Relaxed structures: Pm-3m Ni3Si(110) on Pnma SrCaSn(100)

6 cells of Ni3Si(110) on 2 of SrCaSn(100), with [1-10] along [001]; the film is strained by −0.9% and −1.8% in the plane and +1.1% along its normal. The learned potential PET-MAD placed the film on the substrate, for up to three pairs of terminations. DFT then relaxed up to 6 Å on each side of the interface, with the rest of the substrate held and the rest of the film rigid, and the same atoms of each slab alone.

The interface (24 Ca, 90 Ni, 30 Si, 24 Sn and 24 Sr atoms), relaxed in r2SCAN+rVV10:
192
Lattice="0 9.6068 0 -10.2823 0 0 0 0 50.4" pbc="T T F"
Sr -8.998 7.885 7.123
Sr -3.857 7.885 7.123
Ca -9.001 3.959 7.757
Ca -3.86 3.959 7.757
Sn -6.426 5.95 8.377
Sn -1.285 5.95 8.377
Sn -8.998 1.097 8.968
Sn -3.856 1.097 8.968
Ca -6.425 9.056 9.614
Ca -1.284 9.056 9.614
Sr -6.425 3.086 10.583
Sr -1.284 3.086 10.583
Sr -8.994 6.578 11.012
Sr -3.853 6.578 11.012
Ca -8.998 0.694 12.123
Ca -3.857 0.694 12.123
Sn -6.426 8.554 12.824
Sn -1.285 8.554 12.824
Sn -8.997 3.751 13.057
Sn -3.856 3.751 13.057
Ca -6.426 5.484 13.79
Ca -1.285 5.484 13.79
Sr -6.426 1.752 14.863
Sr -1.285 1.752 14.863
Sr -8.997 7.855 15.226
Sr -3.856 7.855 15.226
Ca -8.997 4.123 16.299
Ca -3.856 4.123 16.299
Sn -6.426 5.856 17.032
Sn -1.285 5.856 17.032
Sn -8.997 1.053 17.266
Sn -3.856 1.053 17.266
Ca -6.426 8.927 17.999
Ca -1.285 8.927 17.999
Sr -6.426 3.052 19.071
Sr -1.285 3.052 19.071
Sr -8.997 6.555 19.435
Sr -3.856 6.555 19.435
Ca -8.997 0.68 20.508
Ca -3.856 0.68 20.508
Sn -6.426 8.554 21.241
Sn -1.285 8.554 21.241
Sn -8.997 3.751 21.474
Sn -3.856 3.751 21.474
Ca -6.426 5.484 22.207
Ca -1.285 5.484 22.207
Sr -6.426 1.752 23.28
Sr -1.285 1.752 23.28
Sr -8.997 7.855 23.644
Sr -3.856 7.855 23.644
Ca -8.997 4.123 24.717
Ca -3.856 4.123 24.717
Sn -6.426 5.856 25.449
Sn -1.285 5.856 25.449
Sn -8.997 1.053 25.683
Sn -3.856 1.053 25.683
Ca -1.011 8.804 26.661
Ca -6.807 8.736 26.785
Sr -6.777 3.048 27.315
Sr -0.942 3.055 27.286
Sr -3.861 6.55 27.511
Ca -3.879 0.345 28.656
Sn -3.849 3.536 28.746
Sr -9.073 6.578 29.785
Sn -6.251 8.422 30.059
Ca -9.025 0.395 30.408
Sn -8.957 3.499 30.438
Sn -1.841 8.386 30.413
Ca -5.662 5.445 30.539
Ca -1.988 5.344 30.559
Sr -5.811 1.968 30.687
Sr -1.83 1.983 30.668
Ni -3.744 0.007 32.184
Ni -7.22 7.172 32.218
Ni -3.747 7.199 32.183
Ni -7.499 4.721 32.318
Ni -3.818 4.708 32.348
Ni -0.114 4.72 32.324
Ni -0.43 7.157 32.26
Ni -7.152 9.494 32.373
Ni -0.485 9.502 32.41
Ni -10.251 2.327 32.463
Ni -7.66 2.325 32.46
Ni -3.804 2.476 32.534
Si -5.688 3.58 33.428
Si -1.926 3.579 33.435
Ni -5.54 5.936 33.426
Si -8.961 8.313 33.364
Si -5.448 8.347 33.432
Ni -5.54 1.22 33.525
Ni -2.076 5.898 33.469
Si -2.145 8.343 33.52
Ni -2.064 1.248 33.56
Ni -8.945 6.079 33.604
Ni -8.947 0.897 33.729
Si -8.945 3.643 33.785
Ni -3.826 4.724 34.745
Ni -3.814 7.13 34.701
Ni -7.156 7.196 34.722
Ni -3.811 9.54 34.694
Ni -7.261 2.35 34.831
Ni -0.335 2.351 34.841
Ni -7.215 4.794 34.8
Ni -0.381 4.79 34.807
Ni -0.448 7.187 34.75
Ni -7.11 9.552 34.811
Ni -0.495 9.554 34.837
Ni -3.82 2.323 34.867
Ni -8.943 8.378 35.905
Si -5.506 1.158 36.02
Si -2.113 1.161 36.023
Ni -5.527 3.56 36.005
Ni -2.091 3.561 35.986
Si -8.943 5.994 36.011
Si -5.5 5.96 35.983
Si -2.12 5.957 35.984
Ni -5.474 8.343 36.015
Ni -2.143 8.342 36.022
Si -8.943 1.144 36.066
Ni -8.942 3.587 36.086
Ni -3.805 4.764 37.231
Ni -7.245 7.165 37.217
Ni -3.809 7.15 37.246
Ni -0.366 7.165 37.224
Ni -7.234 9.549 37.25
Ni -3.809 9.577 37.235
Ni -7.224 2.356 37.267
Ni -3.804 2.377 37.277
Ni -0.392 2.358 37.267
Ni -7.217 4.773 37.258
Ni -0.399 4.771 37.258
Ni -0.377 9.549 37.257
Ni -8.948 1.159 38.481
Ni -5.521 1.159 38.481
Ni -2.093 1.159 38.481
Si -8.948 3.56 38.481
Si -5.521 3.56 38.481
Si -2.093 3.56 38.481
Ni -8.948 5.962 38.481
Ni -5.521 5.962 38.481
Ni -2.093 5.962 38.481
Si -8.948 8.364 38.481
Si -5.521 8.364 38.481
Si -2.093 8.364 38.481
Ni -7.235 2.356 39.709
Ni -3.807 2.356 39.709
Ni -0.38 2.356 39.709
Ni -7.234 4.765 39.709
Ni -3.807 4.765 39.709
Ni -0.38 4.765 39.709
Ni -7.235 7.16 39.709
Ni -3.807 7.16 39.709
Ni -0.38 7.16 39.709
Ni -7.234 9.569 39.709
Ni -3.807 9.569 39.709
Ni -0.38 9.569 39.709
Si -8.946 1.16 40.95
Si -5.519 1.16 40.95
Si -2.091 1.16 40.95
Ni -8.948 3.562 40.905
Ni -5.521 3.562 40.905
Ni -2.094 3.562 40.905
Si -8.946 5.964 40.95
Si -5.519 5.964 40.95
Si -2.091 5.964 40.95
Ni -8.948 8.365 40.905
Ni -5.521 8.365 40.905
Ni -2.094 8.365 40.905
Ni -7.235 2.365 42.207
Ni -3.807 2.365 42.207
Ni -0.38 2.365 42.207
Ni -7.235 4.761 42.207
Ni -3.807 4.761 42.207
Ni -0.38 4.761 42.207
Ni -7.235 7.169 42.207
Ni -3.807 7.169 42.207
Ni -0.38 7.169 42.207
Ni -7.235 9.564 42.207
Ni -3.807 9.564 42.207
Ni -0.38 9.564 42.207
Si -8.947 3.563 43.245
Si -5.52 3.563 43.245
Si -2.092 3.563 43.245
Si -8.947 8.367 43.245
Si -5.52 8.367 43.245
Si -2.092 8.367 43.245
Ni -8.949 1.162 43.359
Ni -5.521 1.162 43.359
Ni -2.094 1.162 43.359
Ni -8.949 5.965 43.359
Ni -5.521 5.965 43.359
Ni -2.094 5.965 43.359

The strained slab of Pm-3m Ni3Si(110) alone (90 Ni and 30 Si atoms), relaxed in r2SCAN+rVV10:
120
Lattice="0 9.6068 0 -10.2823 0 0 0 0 24" pbc="T T F"
Ni -7.252 2.376 6.51
Ni -3.824 2.376 6.51
Ni -0.395 2.376 6.51
Ni -7.251 4.744 6.51
Ni -3.824 4.744 6.51
Ni -0.396 4.744 6.51
Ni -7.251 7.179 6.51
Ni -3.824 7.179 6.51
Ni -0.396 7.179 6.51
Ni -7.25 9.548 6.51
Ni -3.824 9.548 6.51
Ni -0.397 9.548 6.51
Si -8.965 3.559 7.595
Si -5.537 3.559 7.594
Si -2.11 3.559 7.594
Si -8.964 8.363 7.594
Si -5.537 8.363 7.595
Si -2.11 8.363 7.594
Ni -8.965 1.157 7.659
Ni -5.537 1.158 7.66
Ni -2.11 1.158 7.659
Ni -8.965 5.961 7.66
Ni -5.537 5.961 7.66
Ni -2.11 5.961 7.66
Ni -7.252 2.357 8.906
Ni -3.824 2.357 8.906
Ni -0.396 2.357 8.906
Ni -7.252 4.76 8.906
Ni -3.824 4.761 8.906
Ni -0.396 4.76 8.906
Ni -7.251 7.16 8.906
Ni -3.824 7.16 8.906
Ni -0.397 7.16 8.906
Ni -7.251 9.564 8.906
Ni -3.824 9.564 8.906
Ni -0.397 9.563 8.906
Si -8.965 1.156 10.116
Si -5.537 1.157 10.116
Si -2.11 1.156 10.116
Ni -8.965 3.558 10.113
Ni -5.538 3.558 10.112
Ni -2.11 3.558 10.112
Si -8.965 5.96 10.116
Si -5.537 5.96 10.116
Si -2.11 5.96 10.116
Ni -8.965 8.361 10.112
Ni -5.537 8.362 10.113
Ni -2.11 8.361 10.113
Ni -7.251 2.355 11.357
Ni -3.824 2.355 11.357
Ni -0.397 2.355 11.357
Ni -7.251 4.76 11.357
Ni -3.824 4.76 11.357
Ni -0.397 4.76 11.357
Ni -7.251 7.159 11.357
Ni -3.824 7.158 11.357
Ni -0.396 7.159 11.357
Ni -7.252 9.563 11.357
Ni -3.824 9.563 11.357
Ni -0.396 9.563 11.357
Ni -8.965 1.155 12.586
Ni -5.538 1.155 12.586
Ni -2.11 1.155 12.586
Si -8.965 3.557 12.586
Si -5.538 3.557 12.586
Si -2.11 3.557 12.586
Ni -8.965 5.959 12.586
Ni -5.538 5.959 12.586
Ni -2.11 5.959 12.586
Si -8.965 8.36 12.586
Si -5.538 8.36 12.586
Si -2.11 8.36 12.586
Ni -7.252 2.353 13.813
Ni -3.825 2.353 13.813
Ni -0.397 2.353 13.813
Ni -7.252 4.762 13.813
Ni -3.824 4.762 13.813
Ni -0.397 4.762 13.813
Ni -7.252 7.156 13.813
Ni -3.825 7.156 13.813
Ni -0.397 7.156 13.813
Ni -7.252 9.565 13.813
Ni -3.824 9.565 13.813
Ni -0.397 9.565 13.813
Ni -8.966 3.559 15.009
Ni -5.538 3.559 15.009
Ni -2.111 3.559 15.009
Ni -8.966 8.362 15.009
Ni -5.538 8.362 15.009
Ni -2.111 8.362 15.009
Si -8.963 1.157 15.054
Si -5.536 1.157 15.054
Si -2.108 1.157 15.054
Si -8.963 5.961 15.054
Si -5.536 5.961 15.054
Si -2.108 5.961 15.054
Ni -7.252 2.362 16.311
Ni -3.824 2.362 16.311
Ni -0.397 2.362 16.311
Ni -7.252 4.758 16.312
Ni -3.825 4.758 16.312
Ni -0.397 4.758 16.312
Ni -7.252 7.165 16.311
Ni -3.824 7.165 16.311
Ni -0.397 7.165 16.311
Ni -7.252 9.561 16.312
Ni -3.825 9.561 16.312
Ni -0.397 9.561 16.312
Si -8.964 3.56 17.35
Si -5.537 3.56 17.35
Si -2.11 3.56 17.35
Si -8.964 8.363 17.35
Si -5.537 8.363 17.35
Si -2.11 8.363 17.35
Ni -8.966 1.159 17.464
Ni -5.538 1.159 17.464
Ni -2.111 1.159 17.464
Ni -8.966 5.962 17.464
Ni -5.538 5.962 17.464
Ni -2.111 5.962 17.464

The interface (24 Ca, 90 Ni, 30 Si, 24 Sn and 24 Sr atoms), relaxed in r2SCAN+rVV10:
192
Lattice="0 9.6068 0 -10.2823 0 0 0 0 50.4" pbc="T T F"
Sr -8.998 7.885 6.661
Sr -3.857 7.885 6.661
Ca -9.001 3.959 7.296
Ca -3.86 3.959 7.296
Sn -6.426 5.95 7.915
Sn -1.285 5.95 7.915
Sn -8.998 1.097 8.507
Sn -3.856 1.097 8.507
Ca -6.425 9.056 9.152
Ca -1.284 9.056 9.152
Sr -6.425 3.086 10.121
Sr -1.284 3.086 10.121
Sr -8.994 6.578 10.551
Sr -3.853 6.578 10.551
Ca -8.998 0.694 11.661
Ca -3.857 0.694 11.661
Sn -6.426 8.554 12.362
Sn -1.285 8.554 12.362
Sn -8.997 3.751 12.595
Sn -3.856 3.751 12.595
Ca -6.426 5.484 13.328
Ca -1.285 5.484 13.328
Sr -6.426 1.752 14.401
Sr -1.285 1.752 14.401
Sr -8.997 7.855 14.765
Sr -3.856 7.855 14.765
Ca -8.997 4.123 15.838
Ca -3.856 4.123 15.838
Sn -6.426 5.856 16.571
Sn -1.285 5.856 16.571
Sn -8.997 1.053 16.804
Sn -3.856 1.053 16.804
Ca -6.426 8.927 17.537
Ca -1.285 8.927 17.537
Sr -6.426 3.052 18.61
Sr -1.285 3.052 18.61
Sr -8.997 6.555 18.973
Sr -3.856 6.555 18.973
Ca -8.997 0.68 20.046
Ca -3.856 0.68 20.046
Sn -6.426 8.554 20.779
Sn -1.285 8.554 20.779
Sn -8.997 3.751 21.013
Sn -3.856 3.751 21.013
Ca -6.426 5.484 21.745
Ca -1.285 5.484 21.745
Sr -6.426 1.752 22.818
Sr -1.285 1.752 22.818
Sr -8.997 7.855 23.182
Sr -3.856 7.855 23.182
Ca -8.997 4.123 24.255
Ca -3.856 4.123 24.255
Sn -6.426 5.856 24.988
Sn -1.285 5.856 24.988
Sn -8.997 1.053 25.221
Sn -3.856 1.053 25.221
Ca -6.358 8.925 25.999
Ca -1.353 8.928 25.978
Sr -6.265 3.033 26.998
Sr -1.443 3.035 27.016
Sr -8.997 6.526 27.32
Sr -3.842 6.475 27.575
Ca -8.999 0.619 28.24
Sn -8.979 3.745 29.14
Sn -1.173 8.485 29.108
Sn -6.585 8.489 29.173
Ca -3.858 0.33 29.345
Sn -3.815 3.657 29.785
Ca -6.689 5.728 30.388
Ca -0.973 5.755 30.402
Sr -6.723 1.797 30.581
Sr -0.949 1.766 30.581
Ni -8.843 8.444 31.642
Ni -5.698 8.493 31.659
Ni -1.892 8.5 31.658
Ni -8.93 3.757 31.793
Ni -5.378 3.838 31.909
Ni -2.2 3.831 31.906
Ni -3.789 2.156 32.709
Ni -3.784 7.049 32.8
Si -3.789 9.407 32.76
Ni -7.24 6.968 32.89
Ni -0.303 6.992 32.871
Si -7.249 9.406 33.02
Si -0.287 9.388 32.991
Ni -7.205 2.275 33.077
Ni -0.345 2.266 33.062
Si -7.226 4.598 33.057
Si -0.338 4.594 33.052
Si -3.783 4.715 33.114
Ni -2.099 0.946 33.979
Ni -5.458 0.954 34.003
Ni -2.047 5.792 34.047
Ni -8.92 0.995 34.094
Ni -8.926 5.793 34.122
Ni -5.504 5.793 34.068
Ni -8.914 8.191 34.14
Ni -5.493 8.181 34.093
Ni -2.064 8.176 34.088
Ni -2.135 3.349 34.227
Ni -8.922 3.405 34.231
Ni -5.418 3.357 34.234
Si -3.775 2.163 35.343
Si -3.776 7.018 35.325
Ni -3.775 9.403 35.319
Si -7.185 2.201 35.435
Si -0.373 2.2 35.427
Ni -7.187 4.615 35.408
Ni -0.373 4.616 35.406
Ni -3.774 4.658 35.431
Si -7.196 7.015 35.374
Si -0.361 7.017 35.368
Ni -7.186 9.428 35.375
Ni -0.371 9.427 35.36
Ni -8.922 1.006 36.606
Ni -5.471 1.014 36.587
Ni -2.081 1.014 36.582
Ni -8.921 3.414 36.637
Ni -5.479 3.419 36.645
Ni -2.075 3.419 36.644
Ni -8.92 5.817 36.61
Ni -5.496 5.833 36.608
Ni -2.058 5.836 36.604
Ni -8.922 8.214 36.598
Ni -5.478 8.219 36.595
Ni -2.074 8.221 36.594
Ni -7.205 2.208 37.849
Ni -3.778 2.208 37.849
Ni -0.35 2.208 37.849
Si -7.205 4.609 37.849
Si -3.778 4.609 37.849
Si -0.35 4.609 37.849
Ni -7.205 7.011 37.849
Ni -3.778 7.011 37.849
Ni -0.35 7.011 37.849
Si -7.205 9.413 37.849
Si -3.778 9.413 37.849
Si -0.35 9.413 37.849
Ni -8.919 1.023 39.093
Ni -5.492 1.023 39.093
Ni -2.064 1.023 39.093
Ni -8.919 3.421 39.057
Ni -5.492 3.421 39.057
Ni -2.064 3.421 39.057
Ni -8.919 5.826 39.093
Ni -5.492 5.826 39.093
Ni -2.064 5.826 39.093
Ni -8.919 8.224 39.057
Ni -5.492 8.224 39.057
Ni -2.064 8.224 39.057
Si -7.203 2.203 40.314
Si -3.776 2.203 40.314
Si -0.348 2.203 40.314
Ni -7.206 4.622 40.294
Ni -3.778 4.622 40.294
Ni -0.351 4.622 40.294
Si -7.203 7.006 40.314
Si -3.776 7.006 40.314
Si -0.348 7.006 40.314
Ni -7.206 9.425 40.294
Ni -3.778 9.425 40.294
Ni -0.351 9.425 40.294
Ni -8.919 3.354 41.478
Ni -5.492 3.354 41.478
Ni -2.064 3.354 41.478
Ni -8.919 8.157 41.478
Ni -5.492 8.157 41.478
Ni -2.064 8.157 41.478
Ni -8.92 0.975 41.618
Ni -5.492 0.975 41.618
Ni -2.065 0.975 41.618
Ni -8.92 5.778 41.618
Ni -5.492 5.778 41.618
Ni -2.065 5.778 41.618
Si -7.205 4.668 42.672
Si -3.777 4.668 42.672
Si -0.35 4.668 42.672
Si -7.205 9.471 42.672
Si -3.777 9.471 42.672
Si -0.35 9.471 42.672
Ni -7.204 2.236 42.799
Ni -3.777 2.236 42.799
Ni -0.349 2.236 42.799
Ni -7.204 7.04 42.799
Ni -3.777 7.04 42.799
Ni -0.349 7.04 42.799
Ni -8.919 3.812 43.777
Ni -5.491 3.812 43.777
Ni -2.064 3.812 43.777
Ni -8.919 8.615 43.777
Ni -5.491 8.615 43.777
Ni -2.064 8.615 43.777

The strained slab of Pm-3m Ni3Si(110) alone (90 Ni and 30 Si atoms), relaxed in r2SCAN+rVV10:
120
Lattice="0 9.6068 0 -10.2823 0 0 0 0 25.6" pbc="T T F"
Ni -8.919 3.792 6.856
Ni -5.491 3.795 6.856
Ni -2.063 3.795 6.856
Ni -8.92 8.6 6.857
Ni -5.49 8.598 6.856
Ni -2.064 8.593 6.855
Ni -7.204 2.226 7.825
Ni -3.777 2.226 7.824
Ni -0.351 2.226 7.825
Ni -7.206 7.03 7.824
Ni -3.778 7.029 7.825
Ni -0.349 7.029 7.824
Si -7.206 4.662 7.962
Si -3.777 4.663 7.962
Si -0.35 4.663 7.962
Si -7.204 9.466 7.962
Si -3.776 9.466 7.962
Si -0.352 9.466 7.962
Ni -8.919 0.972 9.01
Ni -5.491 0.973 9.011
Ni -2.064 0.974 9.013
Ni -8.918 5.776 9.012
Ni -5.492 5.776 9.011
Ni -2.064 5.777 9.012
Ni -8.919 3.349 9.151
Ni -5.491 3.349 9.151
Ni -2.064 3.35 9.151
Ni -8.919 8.153 9.152
Ni -5.491 8.153 9.151
Ni -2.064 8.153 9.151
Si -7.205 2.198 10.328
Si -3.778 2.198 10.328
Si -0.35 2.198 10.328
Ni -7.205 4.62 10.342
Ni -3.778 4.621 10.342
Ni -0.35 4.62 10.342
Si -7.205 7.001 10.328
Si -3.778 7.001 10.328
Si -0.35 7.001 10.328
Ni -7.205 9.424 10.342
Ni -3.778 9.423 10.343
Ni -0.35 9.424 10.342
Ni -8.919 1.018 11.554
Ni -5.492 1.018 11.555
Ni -2.064 1.018 11.555
Ni -8.919 3.414 11.577
Ni -5.491 3.414 11.577
Ni -2.064 3.414 11.577
Ni -8.919 5.821 11.555
Ni -5.492 5.822 11.555
Ni -2.064 5.821 11.555
Ni -8.919 8.217 11.578
Ni -5.492 8.217 11.577
Ni -2.064 8.217 11.577
Ni -7.205 2.204 12.803
Ni -3.778 2.204 12.803
Ni -0.35 2.204 12.803
Si -7.205 4.606 12.803
Si -3.778 4.606 12.803
Si -0.35 4.606 12.803
Ni -7.205 7.008 12.803
Ni -3.778 7.008 12.803
Ni -0.35 7.008 12.803
Si -7.205 9.409 12.803
Si -3.778 9.409 12.803
Si -0.35 9.409 12.803
Ni -8.919 1.019 14.047
Ni -5.492 1.019 14.047
Ni -2.064 1.019 14.047
Ni -8.919 3.417 14.011
Ni -5.492 3.417 14.011
Ni -2.064 3.417 14.011
Ni -8.919 5.822 14.047
Ni -5.492 5.822 14.047
Ni -2.064 5.822 14.047
Ni -8.919 8.22 14.011
Ni -5.492 8.22 14.011
Ni -2.064 8.22 14.011
Ni -7.206 4.618 15.248
Ni -3.778 4.618 15.248
Ni -0.351 4.618 15.248
Ni -7.206 9.422 15.248
Ni -3.778 9.422 15.248
Ni -0.351 9.422 15.248
Si -7.203 2.199 15.267
Si -3.776 2.199 15.267
Si -0.348 2.199 15.267
Si -7.203 7.002 15.267
Si -3.776 7.002 15.267
Si -0.348 7.002 15.267
Ni -8.919 3.35 16.431
Ni -5.492 3.35 16.431
Ni -2.064 3.35 16.431
Ni -8.919 8.154 16.431
Ni -5.492 8.154 16.431
Ni -2.064 8.154 16.431
Ni -8.92 0.971 16.572
Ni -5.492 0.971 16.572
Ni -2.065 0.971 16.572
Ni -8.92 5.774 16.572
Ni -5.492 5.774 16.572
Ni -2.065 5.774 16.572
Si -7.205 4.664 17.626
Si -3.777 4.664 17.626
Si -0.35 4.664 17.626
Si -7.205 9.468 17.626
Si -3.777 9.468 17.626
Si -0.35 9.468 17.626
Ni -7.204 2.233 17.752
Ni -3.777 2.233 17.752
Ni -0.349 2.233 17.752
Ni -7.204 7.036 17.752
Ni -3.777 7.036 17.752
Ni -0.349 7.036 17.752
Ni -8.919 3.808 18.731
Ni -5.491 3.808 18.731
Ni -2.064 3.808 18.731
Ni -8.919 8.611 18.731
Ni -5.491 8.611 18.731
Ni -2.064 8.611 18.731

The interface (24 Ca, 90 Ni, 30 Si, 24 Sn and 24 Sr atoms), relaxed in r2SCAN+rVV10:
192
Lattice="0 9.6068 0 -10.2823 0 0 0 0 50.4" pbc="T T F"
Sr -8.998 7.885 6.791
Sr -3.857 7.885 6.791
Ca -9.001 3.959 7.425
Ca -3.86 3.959 7.425
Sn -6.426 5.95 8.045
Sn -1.285 5.95 8.045
Sn -8.998 1.097 8.636
Sn -3.856 1.097 8.636
Ca -6.425 9.056 9.281
Ca -1.284 9.056 9.281
Sr -6.425 3.086 10.251
Sr -1.284 3.086 10.251
Sr -8.994 6.578 10.681
Sr -3.853 6.578 10.681
Ca -8.998 0.694 11.791
Ca -3.857 0.694 11.791
Sn -6.426 8.554 12.492
Sn -1.285 8.554 12.492
Sn -8.997 3.751 12.725
Sn -3.856 3.751 12.725
Ca -6.426 5.484 13.458
Ca -1.285 5.484 13.458
Sr -6.426 1.752 14.531
Sr -1.285 1.752 14.531
Sr -8.997 7.855 14.894
Sr -3.856 7.855 14.894
Ca -8.997 4.123 15.967
Ca -3.856 4.123 15.967
Sn -6.426 5.856 16.7
Sn -1.285 5.856 16.7
Sn -8.997 1.053 16.934
Sn -3.856 1.053 16.934
Ca -6.426 8.927 17.667
Ca -1.285 8.927 17.667
Sr -6.426 3.052 18.739
Sr -1.285 3.052 18.739
Sr -8.997 6.555 19.103
Sr -3.856 6.555 19.103
Ca -8.997 0.68 20.176
Ca -3.856 0.68 20.176
Sn -6.426 8.554 20.909
Sn -1.285 8.554 20.909
Sn -8.997 3.751 21.142
Sn -3.856 3.751 21.142
Ca -6.426 5.484 21.875
Ca -1.285 5.484 21.875
Sr -6.426 1.752 22.948
Sr -1.285 1.752 22.948
Sr -8.997 7.855 23.312
Sr -3.856 7.855 23.312
Ca -8.997 4.123 24.385
Ca -3.856 4.123 24.385
Sn -6.426 5.856 25.117
Sn -1.285 5.856 25.117
Sn -8.997 1.053 25.351
Sn -3.856 1.053 25.351
Ca -6.591 8.869 26.263
Ca -1.119 8.868 26.264
Sr -6.622 2.998 27.058
Sr -1.089 2.998 27.058
Sr -3.857 6.525 27.366
Sr -8.995 6.477 28.225
Ca -3.854 0.434 28.352
Sn -3.855 3.663 28.9
Sn -6.317 8.415 29.541
Sn -1.395 8.417 29.548
Ca -8.995 0.256 30.372
Sn -8.995 3.666 30.383
Sr -5.863 1.911 30.621
Sr -1.845 1.913 30.621
Ca -5.793 5.535 30.583
Ca -1.915 5.534 30.582
Ni -7.21 8.508 32.31
Ni -3.853 8.521 32.346
Ni -0.498 8.508 32.31
Ni -7.387 3.744 32.519
Ni -3.854 3.724 32.477
Ni -0.321 3.744 32.519
Si -3.854 1.323 32.847
Si -3.854 6.104 32.812
Si -7.382 6.166 32.838
Si -0.326 6.165 32.838
Si -7.365 1.245 32.928
Si -0.343 1.246 32.928
Ni -8.995 0.043 33.832
Ni -5.549 0.085 33.786
Ni -2.158 0.085 33.786
Ni -5.621 2.523 33.786
Ni -2.087 2.523 33.786
Ni -5.62 4.911 33.758
Ni -2.088 4.911 33.757
Ni -5.551 7.331 33.766
Ni -2.156 7.331 33.767
Ni -8.995 7.364 33.812
Ni -8.995 2.526 33.904
Ni -8.995 4.913 33.899
Si -3.854 3.715 34.995
Ni -3.854 1.332 35.109
Si -7.262 3.718 35.122
Si -0.446 3.718 35.122
Ni -7.266 6.138 35.13
Ni -3.854 6.091 35.088
Ni -0.442 6.137 35.13
Si -7.246 8.51 35.089
Si -3.854 8.508 35.06
Si -0.462 8.51 35.09
Ni -7.272 1.288 35.168
Ni -0.436 1.288 35.168
Ni -8.995 0.099 36.332
Ni -5.541 0.106 36.318
Ni -2.167 0.106 36.318
Ni -8.995 2.511 36.347
Ni -5.553 2.516 36.318
Ni -2.155 2.516 36.318
Ni -8.995 4.923 36.338
Ni -5.553 4.909 36.304
Ni -2.154 4.909 36.304
Ni -8.995 7.322 36.321
Ni -5.542 7.314 36.31
Ni -2.166 7.314 36.31
Ni -7.272 8.514 37.544
Ni -0.436 8.514 37.544
Si -7.272 1.31 37.604
Si -3.854 1.313 37.597
Si -0.435 1.31 37.604
Ni -7.274 3.716 37.553
Ni -3.854 3.715 37.551
Ni -0.434 3.716 37.553
Si -7.272 6.115 37.59
Si -3.854 6.111 37.59
Si -0.435 6.115 37.59
Ni -3.854 8.513 37.561
Ni -8.995 0.11 38.797
Ni -5.568 0.11 38.797
Ni -2.14 0.11 38.797
Ni -8.995 2.511 38.797
Ni -5.568 2.511 38.797
Ni -2.14 2.511 38.797
Ni -8.995 4.913 38.797
Ni -5.568 4.913 38.797
Ni -2.14 4.913 38.797
Ni -8.995 7.315 38.797
Ni -5.568 7.315 38.797
Ni -2.14 7.315 38.797
Ni -7.281 1.311 40.024
Ni -3.854 1.311 40.024
Ni -0.426 1.311 40.024
Si -7.279 3.713 40.025
Si -3.852 3.713 40.025
Si -0.424 3.713 40.025
Ni -7.281 6.115 40.024
Ni -3.854 6.115 40.024
Ni -0.426 6.115 40.024
Si -7.279 8.517 40.025
Si -3.852 8.517 40.025
Si -0.424 8.517 40.025
Ni -8.995 0.112 41.23
Ni -5.567 0.112 41.23
Ni -2.14 0.112 41.23
Ni -8.995 2.512 41.232
Ni -5.567 2.512 41.232
Ni -2.14 2.512 41.232
Ni -8.995 4.915 41.23
Ni -5.567 4.915 41.23
Ni -2.14 4.915 41.23
Ni -8.995 7.315 41.232
Ni -5.567 7.315 41.232
Ni -2.14 7.315 41.232
Si -7.279 1.313 42.538
Si -3.852 1.313 42.538
Si -0.424 1.313 42.538
Ni -7.281 3.715 42.464
Ni -3.853 3.715 42.464
Ni -0.426 3.715 42.464
Si -7.279 6.117 42.538
Si -3.852 6.117 42.538
Si -0.424 6.117 42.538
Ni -7.281 8.518 42.464
Ni -3.853 8.518 42.464
Ni -0.426 8.518 42.464
Ni -8.993 0.139 43.619
Ni -5.566 0.139 43.619
Ni -2.138 0.139 43.619
Ni -8.994 2.489 43.618
Ni -5.567 2.489 43.618
Ni -2.139 2.489 43.618
Ni -8.993 4.943 43.619
Ni -5.566 4.943 43.619
Ni -2.138 4.943 43.619
Ni -8.994 7.293 43.618
Ni -5.567 7.293 43.618
Ni -2.139 7.293 43.618
